Relaxed structures from a DFT study of interstitial H at the antiphase boundary on (110) in GaP (F-43m); after sliding sideways from the ideal structure

They can include metastable forms, forms that only their symmetry keeps from distorting, and reference structures, such as a clean host or a free molecule. Many lattices were held, and may come from another functional. Learned potentials proposed many of the starting structures, and made any amorphous part.

A periodic cell with the fault and a point defect at one site (108 Ga, 1 H and 108 P atoms, charge +1), relaxed in r2SCAN:
217
Lattice="0 10.9329 0 -11.5961 0 0 0 0 34.8195" pbc="T T T"
Ga -9.65 2.933 0.929
Ga -5.797 2.934 0.945
Ga -1.944 2.933 0.929
P -7.727 4.304 0.931
P -3.867 4.304 0.931
P 0.001 4.283 0.852
Ga -9.661 8.409 0.939
Ga -5.797 8.401 0.942
Ga -1.932 8.409 0.939
P -7.726 9.768 0.93
P -3.867 9.769 0.931
P 0.001 9.773 0.934
Ga 0 5.689 2.703
Ga -7.72 0.195 2.85
Ga -7.725 5.671 2.844
Ga -3.869 5.672 2.844
Ga -11.595 0.205 2.851
Ga -3.872 0.196 2.851
P -9.654 1.565 2.886
P -5.797 1.576 2.904
P -1.938 1.568 2.888
P -9.663 7.034 2.894
P -5.797 7.041 2.898
P -1.931 7.034 2.893
P -11.594 4.155 4.529
Ga -9.576 2.912 4.835
Ga -2.018 2.915 4.839
Ga -5.797 2.954 4.842
P -7.717 4.339 4.791
P -3.878 4.34 4.791
Ga -9.672 8.432 4.821
Ga -5.797 8.418 4.834
Ga -1.923 8.433 4.821
P -7.731 9.779 4.784
P -3.864 9.779 4.784
P 0.001 9.793 4.784
H -11.575 5.286 5.399
Ga -7.723 0.079 6.801
Ga -3.872 0.079 6.801
Ga 0.001 0.083 6.803
P -9.66 1.498 6.766
P -5.797 1.509 6.763
P -1.934 1.499 6.767
Ga -7.719 5.552 6.821
Ga -3.877 5.552 6.821
P -9.632 7.02 6.79
P -5.798 6.985 6.77
P -1.965 7.02 6.789
Ga -0.001 5.759 7.214
P -9.642 2.579 8.693
P -5.797 2.588 8.693
P -1.953 2.579 8.694
Ga 0.001 3.921 8.746
Ga -7.72 4.016 8.667
Ga -3.875 4.016 8.667
P -9.653 8.091 8.725
P -5.797 8.062 8.701
P -1.942 8.09 8.725
Ga -7.712 9.5 8.672
Ga -3.883 9.5 8.672
Ga 0.001 9.502 8.672
Ga -9.659 1.14 10.637
Ga -1.936 1.14 10.638
Ga -5.797 1.155 10.632
Ga -9.653 6.613 10.638
Ga -5.797 6.613 10.627
Ga -1.941 6.613 10.638
P -7.727 5.249 10.673
P -3.867 5.249 10.673
P 0.001 5.254 10.694
P -7.724 10.724 10.68
P -3.871 10.724 10.681
P 0.001 10.725 10.68
P -9.661 2.531 12.557
P -5.797 2.534 12.559
P -1.933 2.531 12.558
Ga -7.729 3.897 12.604
Ga -3.865 3.897 12.604
Ga 0.001 3.89 12.621
P -9.662 7.997 12.56
P -5.797 7.994 12.555
P -1.932 7.997 12.56
Ga -11.595 9.36 12.604
Ga -7.727 9.36 12.603
Ga -3.867 9.36 12.603
Ga -9.661 1.159 14.506
Ga -5.797 1.161 14.505
Ga -1.932 1.159 14.506
P -11.595 5.266 14.524
P -7.729 5.264 14.517
P -3.864 5.264 14.517
Ga -9.661 6.628 14.509
Ga -5.797 6.628 14.506
Ga -1.933 6.628 14.509
P -11.595 10.73 14.516
P -7.728 10.729 14.516
P -3.865 10.729 14.516
P -9.662 2.527 16.438
P -5.797 2.528 16.438
P -1.932 2.527 16.438
Ga -11.595 3.892 16.447
Ga -7.729 3.893 16.443
Ga -3.864 3.893 16.443
P -9.662 7.996 16.44
P -5.797 7.994 16.438
P -1.932 7.996 16.44
Ga -11.595 9.36 16.444
Ga -7.729 9.36 16.444
Ga -3.865 9.36 16.444
Ga -9.662 1.159 18.381
Ga -5.797 1.16 18.381
Ga -1.932 1.159 18.381
P -7.73 5.262 18.36
P -3.864 5.262 18.36
P 0.001 5.263 18.362
Ga -9.662 6.625 18.382
Ga -5.797 6.625 18.381
Ga -1.932 6.626 18.382
P -7.729 10.729 18.361
P -3.865 10.729 18.361
P 0.001 10.729 18.36
P -9.662 2.527 20.319
P -5.797 2.527 20.32
P -1.932 2.527 20.319
Ga -7.73 3.891 20.282
Ga -3.865 3.891 20.282
Ga 0.001 3.89 20.282
P -9.662 7.993 20.32
P -5.797 7.993 20.32
P -1.932 7.993 20.32
Ga -7.73 9.357 20.282
Ga -3.865 9.357 20.282
Ga 0.001 9.357 20.282
P -7.73 5.25 22.199
P -3.865 5.25 22.199
P 0.001 5.25 22.197
P -7.73 10.716 22.199
P -3.865 10.716 22.199
P 0.001 10.716 22.199
Ga -9.663 1.14 22.253
Ga -5.797 1.141 22.254
Ga -1.932 1.14 22.253
Ga -9.663 6.607 22.254
Ga -5.797 6.607 22.254
Ga -1.932 6.607 22.254
P -9.663 2.594 24.168
P -5.798 2.594 24.169
P -1.932 2.594 24.168
Ga -7.731 4.009 24.208
Ga -3.865 4.009 24.208
Ga 0 4.009 24.204
P -9.663 8.061 24.168
P -5.798 8.06 24.169
P -1.933 8.061 24.168
Ga -7.73 9.476 24.208
Ga -3.865 9.476 24.208
Ga 0 9.476 24.208
Ga -7.73 0.089 26.049
Ga -3.866 0.089 26.049
Ga 0 0.089 26.05
Ga -7.731 5.556 26.05
Ga 0 5.557 26.043
P -9.663 1.505 26.09
P -5.798 1.506 26.092
P -1.933 1.505 26.09
Ga -3.865 5.556 26.05
P -9.663 6.972 26.09
P -5.798 6.971 26.091
P -1.933 6.972 26.09
Ga -9.663 2.958 28.002
Ga -5.798 2.959 28.005
Ga -1.933 2.958 28.002
Ga -9.663 8.426 28.003
Ga -5.798 8.425 28.004
Ga -1.933 8.426 28.003
P -7.731 4.316 28.061
P -3.865 4.316 28.061
P 0 4.315 28.051
P -7.73 9.783 28.06
P -3.866 9.783 28.061
P 0 9.783 28.061
P -9.662 1.572 29.939
P -5.798 1.575 29.943
P -1.933 1.572 29.939
P -9.663 7.041 29.94
P -5.798 7.039 29.941
P -1.933 7.041 29.94
Ga -7.729 0.209 29.976
Ga -3.867 0.209 29.976
Ga 0 0.208 29.977
Ga -7.731 5.675 29.977
Ga -3.865 5.675 29.977
Ga 0 5.677 29.961
Ga -9.661 2.939 31.874
Ga -5.798 2.941 31.881
Ga -1.934 2.939 31.875
P -7.73 4.305 31.903
P -3.865 4.305 31.903
P 0.001 4.3 31.876
Ga -9.661 8.41 31.877
Ga -5.798 8.405 31.878
Ga -1.934 8.41 31.877
P -7.728 9.771 31.9
P -3.867 9.771 31.9
P 0 9.771 31.902
Ga -7.727 0.202 33.818
Ga -3.868 0.202 33.818
Ga 0.001 0.205 33.819
P -9.66 1.567 33.819
P -5.797 1.572 33.828
P -1.935 1.567 33.82
Ga -7.729 5.673 33.819
Ga -3.865 5.673 33.819
Ga 0.001 5.68 33.772
P -9.661 7.042 33.823
P -5.797 7.039 33.826
P -1.933 7.042 33.823

A periodic cell with the fault and a point defect at one site (108 Ga, 1 H and 108 P atoms, charge +1), relaxed in r2SCAN:
217
Lattice="0 10.9329 0 -11.5961 0 0 0 0 34.8195" pbc="T T T"
Ga -9.657 2.947 0.939
Ga -1.922 2.942 0.939
Ga -5.789 2.951 0.932
P -11.589 4.312 0.933
P -7.725 4.311 0.932
P -3.852 4.306 0.925
Ga -9.658 8.416 0.944
Ga -5.791 8.417 0.936
Ga -1.93 8.419 0.936
P -11.591 9.78 0.935
P -7.726 9.782 0.934
P -3.861 9.782 0.928
Ga -7.711 0.231 2.838
Ga -3.853 0.206 2.848
Ga -7.727 5.682 2.842
Ga -3.849 5.668 2.84
Ga -0.006 5.702 2.832
Ga -11.595 0.211 2.851
P -9.66 1.578 2.9
P -5.781 1.581 2.884
P -1.927 1.579 2.895
P -5.781 7.026 2.871
P -9.658 7.052 2.898
P -1.934 7.058 2.888
P -7.695 9.74 4.729
Ga -9.693 3.049 4.753
Ga -5.797 2.969 4.795
Ga -1.943 2.962 4.819
P -7.726 4.333 4.78
P -3.868 4.327 4.779
P -0.035 4.362 4.765
Ga -9.662 8.412 4.845
Ga -5.747 8.375 4.804
Ga -1.921 8.421 4.831
P -11.583 9.791 4.783
P -3.851 9.786 4.779
H -8.769 0.928 6.7
P -5.741 1.538 6.746
Ga -0.09 0.047 6.813
Ga -3.832 0.073 6.801
P -1.95 1.528 6.762
P -9.948 1.717 6.784
Ga -3.86 5.545 6.802
Ga -7.728 5.557 6.798
Ga -0.011 5.562 6.799
P -9.662 6.97 6.763
P -5.791 6.964 6.761
P -1.937 6.979 6.76
Ga -7.27 10.692 6.793
Ga -7.725 4.026 8.648
P -9.695 2.645 8.749
P -5.808 2.583 8.694
P -1.946 2.591 8.7
Ga -3.875 4.012 8.656
Ga -0.045 4.054 8.676
P -5.762 8.015 8.708
P -1.933 8.05 8.694
P -9.671 8.05 8.689
Ga -3.856 9.474 8.663
Ga -0.007 9.469 8.677
Ga -7.71 9.392 8.751
Ga -9.691 1.132 10.639
Ga -5.796 1.14 10.625
Ga -1.945 1.142 10.625
Ga -9.666 6.606 10.629
Ga -5.789 6.581 10.642
Ga -1.947 6.614 10.631
P -7.735 5.243 10.668
P -3.862 5.231 10.674
P -0.013 5.265 10.684
P -7.741 10.726 10.674
P -3.871 10.71 10.668
P -0.017 10.708 10.675
P -5.804 7.991 12.55
P -9.67 2.525 12.555
P -5.803 2.523 12.55
P -1.935 2.52 12.555
Ga -7.735 3.888 12.597
Ga -3.866 3.883 12.604
Ga -0.008 3.89 12.601
P -9.669 7.992 12.552
P -1.944 7.994 12.557
Ga -7.739 9.355 12.601
Ga -3.873 9.358 12.601
Ga -0.009 9.352 12.605
Ga -9.669 1.156 14.506
Ga -5.803 1.157 14.503
Ga -1.936 1.155 14.505
P -7.736 5.258 14.51
P -3.872 5.258 14.512
P -0.006 5.26 14.513
Ga -9.668 6.622 14.503
Ga -5.804 6.624 14.502
Ga -1.94 6.622 14.504
P -7.735 10.726 14.512
P -3.871 10.727 14.513
P -0.004 10.724 14.515
P -9.667 2.526 16.436
P -5.802 2.526 16.435
P -1.937 2.525 16.436
Ga -7.735 3.891 16.44
Ga -3.87 3.891 16.442
Ga -0.004 3.891 16.442
P -9.667 7.991 16.435
P -5.802 7.991 16.435
P -1.937 7.991 16.436
Ga -7.735 9.357 16.441
Ga -3.87 9.357 16.441
Ga -0.004 9.356 16.443
Ga -9.667 1.158 18.38
Ga -5.801 1.158 18.379
Ga -1.936 1.158 18.38
P -7.734 5.261 18.358
P -3.869 5.261 18.358
P -0.003 5.261 18.359
Ga -9.667 6.624 18.38
Ga -5.801 6.624 18.38
Ga -1.936 6.624 18.381
P -7.734 10.727 18.357
P -3.869 10.727 18.358
P -0.003 10.727 18.358
P -9.666 2.526 20.318
P -5.801 2.526 20.318
P -1.936 2.526 20.318
Ga -7.734 3.891 20.281
Ga -3.868 3.891 20.282
Ga -0.003 3.891 20.282
P -9.666 7.993 20.318
P -5.801 7.993 20.318
P -1.936 7.993 20.319
Ga -7.734 9.358 20.281
Ga -3.868 9.358 20.281
Ga -0.003 9.357 20.282
P -7.733 5.251 22.198
P -3.868 5.251 22.199
P -0.002 5.25 22.199
P -7.733 10.717 22.198
P -3.867 10.717 22.199
P -0.002 10.717 22.199
Ga -9.666 1.141 22.254
Ga -5.8 1.142 22.254
Ga -1.935 1.141 22.254
Ga -9.666 6.608 22.254
Ga -5.8 6.608 22.254
Ga -1.935 6.608 22.254
P -9.663 2.596 24.169
P -5.798 2.596 24.169
P -1.933 2.596 24.169
Ga -7.731 4.012 24.209
Ga -3.866 4.012 24.209
Ga 0 4.012 24.209
P -9.663 8.063 24.169
P -5.798 8.063 24.169
P -1.933 8.063 24.169
Ga -7.731 9.479 24.209
Ga -3.866 9.479 24.209
Ga 0 9.479 24.209
Ga -7.73 0.093 26.052
Ga -3.865 0.093 26.051
Ga 0.001 0.093 26.052
P -9.663 1.509 26.093
P -5.798 1.509 26.092
P -1.932 1.509 26.092
Ga -7.73 5.56 26.051
Ga -3.865 5.56 26.051
Ga 0.001 5.559 26.051
P -9.663 6.976 26.093
P -5.798 6.976 26.092
P -1.932 6.976 26.092
Ga -9.661 2.964 28.007
Ga -5.796 2.964 28.005
Ga -1.93 2.964 28.006
Ga -9.661 8.431 28.007
Ga -5.796 8.431 28.006
Ga -1.93 8.431 28.006
P -11.594 4.321 28.063
P -7.728 4.322 28.063
P -3.863 4.321 28.063
P -11.594 9.788 28.064
P -7.728 9.788 28.064
P -3.863 9.788 28.063
P -9.66 1.58 29.945
P -5.794 1.58 29.943
P -1.929 1.58 29.944
P -9.66 7.046 29.945
P -5.794 7.046 29.943
P -1.929 7.046 29.943
Ga -11.592 0.215 29.981
Ga -7.727 0.215 29.98
Ga -3.862 0.215 29.979
Ga -11.592 5.682 29.979
Ga -7.727 5.682 29.979
Ga -3.861 5.682 29.979
Ga -9.659 2.949 31.881
Ga -1.927 2.949 31.881
Ga -5.793 2.95 31.878
P -11.591 4.313 31.904
P -7.726 4.313 31.905
P -3.86 4.313 31.904
Ga -9.658 8.414 31.882
Ga -5.793 8.414 31.88
Ga -1.927 8.414 31.88
P -11.59 9.777 31.905
P -7.726 9.778 31.905
P -3.86 9.778 31.904
Ga -11.59 0.213 33.822
Ga -7.725 0.215 33.82
Ga -3.86 0.217 33.819
P -9.658 1.58 33.828
P -5.793 1.581 33.823
P -1.925 1.579 33.825
Ga -11.589 5.68 33.822
Ga -7.726 5.682 33.822
Ga -3.857 5.682 33.82
P -9.657 7.048 33.831
P -5.792 7.047 33.826
P -1.925 7.048 33.827

A periodic cell with the fault and a point defect at one site (108 Ga, 1 H and 108 P atoms, charge +1), relaxed in r2SCAN:
217
Lattice="0 10.9329 0 -11.5961 0 0 0 0 34.8195" pbc="T T T"
P -7.733 4.308 0.949
P -7.727 9.773 0.945
P -3.872 9.772 0.945
P -0.001 9.789 0.946
Ga -2.016 2.846 1.014
Ga -9.588 2.852 1.004
Ga -5.8 2.934 0.968
P -3.867 4.307 0.95
Ga -9.671 8.431 0.984
Ga -5.799 8.397 0.968
Ga -1.927 8.431 0.983
P -0.006 4.096 1.224
Ga -7.711 0.176 2.895
Ga -3.89 0.173 2.897
Ga -0.001 0.191 2.895
P -5.8 1.57 2.915
Ga -7.727 5.667 2.883
Ga -3.872 5.667 2.884
P -9.655 7.046 2.911
P -5.8 7.037 2.913
P -1.945 7.047 2.911
P -9.645 1.531 2.953
P -1.957 1.526 2.959
Ga -0.003 5.72 2.961
P -7.729 4.313 4.8
P -3.868 4.313 4.801
P -0.001 4.303 4.825
P -7.722 9.764 4.813
P -3.877 9.762 4.815
P 0 9.77 4.808
Ga -9.654 2.95 4.873
Ga -5.798 2.949 4.86
Ga -1.943 2.95 4.875
Ga -9.661 8.418 4.87
Ga -5.8 8.397 4.874
Ga -1.937 8.419 4.87
Ga -7.727 0.081 6.822
Ga -3.868 0.081 6.823
Ga 0.001 0.082 6.822
P -9.661 1.497 6.778
P -5.797 1.5 6.773
P -1.933 1.497 6.779
Ga -7.732 5.542 6.823
Ga -3.863 5.543 6.823
Ga 0.001 5.547 6.84
P -9.662 6.962 6.776
P -5.798 6.954 6.782
P -1.932 6.962 6.776
P -9.661 2.584 8.702
P -5.796 2.586 8.697
P -1.931 2.584 8.703
Ga -11.594 3.998 8.676
Ga -7.73 3.999 8.666
Ga -3.862 3.999 8.666
P -9.661 8.054 8.697
P -5.796 8.052 8.699
P -1.931 8.054 8.697
Ga -11.594 9.469 8.665
Ga -7.728 9.469 8.665
Ga -3.864 9.468 8.666
Ga -9.66 1.132 10.623
Ga -5.795 1.134 10.62
Ga -1.93 1.132 10.623
Ga -9.66 6.602 10.62
Ga -5.796 6.601 10.621
Ga -1.931 6.602 10.62
P -11.593 5.245 10.673
P -7.728 5.244 10.667
P -3.863 5.244 10.668
P -11.593 10.709 10.669
P -7.727 10.709 10.669
P -3.863 10.709 10.669
P -9.66 2.522 12.548
P -5.795 2.523 12.547
P -1.929 2.522 12.548
P -9.66 7.989 12.548
P -5.795 7.988 12.548
P -1.929 7.989 12.547
Ga -11.592 3.886 12.594
Ga -7.727 3.887 12.591
Ga -3.862 3.887 12.591
Ga -11.593 9.352 12.592
Ga -7.727 9.353 12.592
Ga -3.862 9.353 12.592
Ga -9.659 1.156 14.493
Ga -5.794 1.156 14.492
Ga -1.929 1.156 14.493
P -11.592 5.259 14.508
P -7.727 5.259 14.507
P -3.862 5.259 14.507
Ga -9.659 6.622 14.492
Ga -5.794 6.622 14.493
Ga -1.929 6.622 14.492
P -11.592 10.726 14.507
P -7.727 10.726 14.507
P -3.862 10.726 14.507
P -9.66 2.526 16.429
P -5.794 2.527 16.428
P -1.929 2.526 16.429
Ga -11.592 3.892 16.43
Ga -7.727 3.892 16.43
Ga -3.861 3.892 16.43
P -9.66 7.993 16.428
P -5.794 7.993 16.429
P -1.929 7.993 16.428
Ga -11.592 9.359 16.43
Ga -7.727 9.359 16.43
Ga -3.862 9.359 16.43
P -11.593 5.264 18.349
P -7.727 5.264 18.35
P -3.862 5.264 18.35
P -7.727 10.73 18.35
Ga -9.66 1.161 18.367
Ga -5.795 1.161 18.367
Ga -1.93 1.161 18.368
Ga -9.66 6.628 18.366
Ga -5.795 6.628 18.367
Ga -1.929 6.628 18.366
P -11.593 10.731 18.35
P -3.862 10.73 18.35
P -9.66 2.532 20.309
P -5.795 2.533 20.308
P -1.93 2.533 20.309
Ga -11.593 3.896 20.266
Ga -7.728 3.897 20.268
Ga -3.863 3.897 20.268
P -9.661 7.999 20.308
P -5.795 7.999 20.31
P -1.93 7.999 20.308
Ga -11.593 9.363 20.268
Ga -7.728 9.363 20.268
Ga -3.863 9.363 20.268
Ga -9.661 1.149 22.239
Ga -1.931 1.15 22.24
Ga -5.796 1.15 22.238
P -11.594 5.259 22.185
P -7.729 5.258 22.188
P -3.863 5.258 22.188
Ga -9.661 6.616 22.238
Ga -5.796 6.615 22.239
Ga -1.931 6.616 22.237
P -11.594 10.726 22.188
P -7.728 10.725 22.188
P -3.864 10.726 22.188
P -9.661 2.605 24.16
P -5.796 2.606 24.159
P -1.932 2.605 24.161
Ga -11.594 4.018 24.187
Ga -7.729 4.021 24.194
Ga -3.864 4.021 24.194
P -9.661 8.073 24.156
P -5.796 8.071 24.159
P -1.932 8.073 24.156
Ga -11.595 9.488 24.193
Ga -7.728 9.487 24.193
Ga -3.865 9.487 24.193
Ga -7.728 0.102 26.035
Ga -3.866 0.102 26.035
Ga 0.001 0.101 26.037
Ga -11.595 5.574 26.02
Ga -7.73 5.57 26.035
Ga -3.864 5.57 26.035
P -9.662 1.516 26.083
P -5.797 1.521 26.082
P -1.932 1.517 26.084
P -9.662 6.988 26.079
P -5.797 6.987 26.084
P -1.932 6.988 26.079
Ga -9.657 2.97 27.992
Ga -5.797 2.978 27.989
Ga -1.937 2.97 27.993
P 0.001 4.323 28.026
Ga -9.661 8.445 27.985
Ga -5.797 8.441 27.994
Ga -1.934 8.445 27.985
P -7.731 4.334 28.051
P -3.864 4.334 28.051
P -7.729 9.801 28.053
P -3.866 9.801 28.054
P 0.001 9.801 28.056
P -9.664 1.592 29.942
P -5.798 1.598 29.93
P -1.932 1.592 29.944
Ga 0 5.7 29.911
P -9.659 7.06 29.93
P -5.798 7.056 29.937
P -1.937 7.06 29.929
Ga -7.724 0.23 29.965
Ga -3.871 0.231 29.965
Ga 0 0.226 29.971
Ga -7.727 5.689 29.965
Ga -3.869 5.689 29.966
P 0 4.301 31.841
Ga -9.638 8.462 31.843
Ga -1.958 8.462 31.842
Ga -9.636 2.948 31.887
Ga -5.798 2.938 31.883
Ga -1.961 2.948 31.889
P -7.722 4.318 31.894
P -3.875 4.318 31.895
Ga -5.798 8.406 31.882
P -7.71 9.803 31.896
P -3.887 9.803 31.896
P 0 9.792 31.901
Ga -11.595 6.019 33.383
Ga -7.725 0.209 33.837
Ga -3.873 0.209 33.837
Ga -0.001 0.212 33.833
P -9.664 1.578 33.833
P -5.799 1.584 33.837
P -1.934 1.578 33.836
Ga -7.715 5.651 33.825
Ga -3.88 5.651 33.826
P -5.798 7.042 33.837
P -9.607 7.103 33.817
P -1.989 7.103 33.816
H -0.039 4.762 34.79

A periodic cell with the fault and a point defect at one site (108 Ga, 1 H and 108 P atoms, charge +1), relaxed in r2SCAN:
217
Lattice="0 10.9329 0 -11.5961 0 0 0 0 34.8195" pbc="T T T"
H -10.661 3.795 0.948
P -7.675 4.329 0.943
P -3.872 4.326 0.943
P -0.281 4.525 0.94
P -7.723 9.765 0.943
P -3.872 9.779 0.944
P 0.001 9.759 0.943
Ga -9.202 2.595 0.965
Ga -5.756 2.924 0.96
Ga -2.007 2.892 0.959
Ga -9.658 8.403 0.96
Ga -5.793 8.396 0.96
Ga -1.947 8.414 0.961
Ga -7.682 0.156 2.898
Ga -3.86 0.2 2.877
Ga -0.011 0.182 2.863
P -5.787 1.575 2.915
P -1.924 1.573 2.917
Ga -7.733 5.674 2.903
Ga -3.875 5.676 2.887
P -9.659 7.049 2.912
P -5.803 7.043 2.912
P -1.97 7.086 2.933
P -9.639 1.521 2.966
Ga -0.036 5.759 2.952
P -11.593 4.318 4.797
P -7.714 4.321 4.809
P -3.859 4.32 4.801
P -11.591 9.791 4.8
P -7.717 9.768 4.822
P -3.872 9.8 4.808
Ga -9.644 2.981 4.875
Ga -5.785 2.954 4.863
Ga -1.931 2.959 4.862
Ga -9.66 8.426 4.864
Ga -5.785 8.413 4.867
Ga -1.943 8.452 4.879
Ga -11.591 0.095 6.819
Ga -7.723 0.097 6.825
Ga -3.864 0.098 6.825
P -9.659 1.513 6.772
P -5.793 1.514 6.778
P -1.928 1.511 6.773
Ga -11.591 5.558 6.821
Ga -7.723 5.563 6.827
Ga -3.854 5.556 6.821
P -9.658 6.975 6.773
P -5.787 6.971 6.778
P -1.926 6.98 6.773
P -9.656 2.6 8.696
P -5.791 2.602 8.7
P -1.925 2.597 8.697
Ga -11.591 4.013 8.665
Ga -7.724 4.016 8.668
Ga -3.856 4.014 8.666
P -9.657 8.064 8.696
P -5.79 8.066 8.697
P -1.925 8.065 8.697
Ga -11.589 9.481 8.662
Ga -7.725 9.48 8.665
Ga -3.857 9.481 8.665
Ga -9.657 1.144 10.62
Ga -5.792 1.145 10.621
Ga -1.926 1.144 10.62
Ga -9.657 6.612 10.62
Ga -5.791 6.612 10.62
Ga -1.926 6.612 10.62
P -11.59 5.254 10.668
P -7.724 5.255 10.67
P -3.859 5.255 10.669
P -11.589 10.72 10.667
P -7.724 10.72 10.669
P -3.859 10.72 10.669
P -9.659 2.53 12.547
P -5.793 2.53 12.549
P -1.928 2.53 12.547
P -9.659 7.996 12.548
P -5.793 7.996 12.549
P -1.928 7.997 12.548
Ga -11.591 3.894 12.591
Ga -7.726 3.894 12.592
Ga -3.86 3.895 12.591
Ga -11.591 9.361 12.591
Ga -7.726 9.361 12.592
Ga -3.861 9.361 12.592
Ga -9.66 1.161 14.493
Ga -5.794 1.161 14.494
Ga -1.929 1.161 14.493
P -11.593 5.264 14.507
P -7.727 5.264 14.508
P -3.862 5.264 14.508
Ga -9.66 6.627 14.493
Ga -5.795 6.627 14.494
Ga -1.929 6.627 14.493
P -11.593 10.73 14.507
P -7.727 10.73 14.508
P -3.862 10.73 14.508
P -9.662 2.528 16.43
P -5.796 2.529 16.43
P -1.931 2.529 16.43
Ga -11.595 3.894 16.431
Ga -7.729 3.894 16.431
Ga -3.864 3.894 16.431
P -9.662 7.995 16.43
P -5.797 7.995 16.43
P -1.931 7.995 16.43
Ga -11.595 9.361 16.431
Ga -7.729 9.361 16.431
Ga -3.864 9.361 16.431
Ga -9.665 1.16 18.369
Ga -5.799 1.16 18.369
Ga -1.934 1.16 18.369
P -7.732 5.263 18.352
P -3.866 5.263 18.353
P -0.001 5.263 18.352
Ga -9.664 6.626 18.369
Ga -5.799 6.626 18.369
Ga -1.933 6.627 18.369
P -7.732 10.729 18.353
P -3.866 10.729 18.353
P -0.001 10.729 18.353
P -9.666 2.527 20.312
P -5.801 2.527 20.312
P -1.935 2.528 20.312
Ga -7.733 3.892 20.27
Ga -3.868 3.892 20.27
Ga -0.003 3.892 20.27
P -9.666 7.994 20.313
P -5.801 7.994 20.312
P -1.935 7.994 20.313
Ga -7.733 9.358 20.27
Ga -3.868 9.358 20.271
Ga -0.003 9.359 20.271
Ga -9.668 1.141 22.243
Ga -5.803 1.141 22.242
Ga -1.938 1.142 22.243
P -7.736 5.25 22.191
P -3.87 5.25 22.191
P -0.005 5.25 22.192
Ga -9.668 6.607 22.243
Ga -5.803 6.607 22.242
Ga -1.938 6.608 22.243
P -7.736 10.717 22.191
P -3.87 10.717 22.191
P -0.005 10.717 22.192
P -9.669 2.595 24.163
P -5.804 2.595 24.162
P -1.938 2.595 24.163
Ga -7.737 4.011 24.197
Ga -3.871 4.011 24.198
Ga -0.006 4.011 24.198
P -9.67 8.062 24.162
P -5.804 8.061 24.162
P -1.938 8.062 24.162
Ga -7.737 9.477 24.197
Ga -3.871 9.477 24.197
Ga -0.006 9.477 24.198
Ga -7.735 0.09 26.04
Ga -3.871 0.09 26.04
Ga -0.005 0.089 26.042
Ga -7.737 5.558 26.038
Ga -3.87 5.558 26.04
Ga -0.005 5.558 26.04
P -9.668 1.506 26.086
P -5.803 1.507 26.084
P -1.938 1.506 26.085
P -9.669 6.974 26.085
P -5.803 6.974 26.085
P -1.938 6.974 26.085
Ga -9.667 2.96 27.994
Ga -5.801 2.962 27.992
Ga -1.936 2.958 27.994
Ga -9.668 8.428 27.995
Ga -5.8 8.428 27.994
Ga -1.936 8.427 27.994
P -7.735 4.318 28.053
P -3.867 4.316 28.054
P -0.004 4.317 28.054
P -7.735 9.785 28.056
P -3.868 9.786 28.056
P -0.003 9.786 28.059
P -9.668 1.578 29.942
P -5.803 1.579 29.935
P -1.937 1.576 29.94
P -9.666 7.041 29.938
P -5.796 7.036 29.933
P -1.935 7.042 29.937
Ga -7.732 0.213 29.968
Ga -3.873 0.215 29.967
Ga -0.004 0.212 29.974
Ga -7.732 5.679 29.963
Ga -3.865 5.671 29.968
Ga -0.002 5.676 29.966
Ga -5.792 2.935 31.876
Ga -1.937 2.94 31.876
Ga -9.652 2.961 31.866
P -7.721 4.307 31.893
P -3.866 4.306 31.901
P -0.003 4.306 31.902
Ga -9.666 8.406 31.873
Ga -5.793 8.394 31.871
Ga -1.949 8.429 31.859
P -7.724 9.754 31.882
P -3.878 9.783 31.895
P -0.001 9.775 31.902
Ga -0.04 5.757 33.747
Ga -7.686 0.156 33.805
Ga -3.863 0.197 33.826
Ga -0.013 0.179 33.839
P -9.642 1.522 33.783
P -5.789 1.573 33.829
P -1.927 1.57 33.825
Ga -7.737 5.671 33.799
Ga -3.879 5.673 33.815
P -9.664 7.047 33.832
P -5.808 7.041 33.832
P -1.975 7.084 33.812
